Relaxed crystal structures

TaNiIn (F-43m), relaxed in r2SCAN:
{"group": "F-43m", "cell": {"a": 5.945}, "sites": [["Ta", "4a", 0, 0, 0], ["Ni", "4c", 0.25, 0.25, 0.25], ["In", "4b", 0.5, 0.5, 0.5]]}

TaNiGa (Imma), relaxed in r2SCAN:
{"group": "Imma", "cell": {"a": 4.846, "b": 4.964, "c": 6.852}, "sites": [["Ta", "4e", 0, 0.25, 0.6259], ["Ni", "4c", 0.25, 0.25, 0.25], ["Ga", "4a", 0, 0, 0]]}
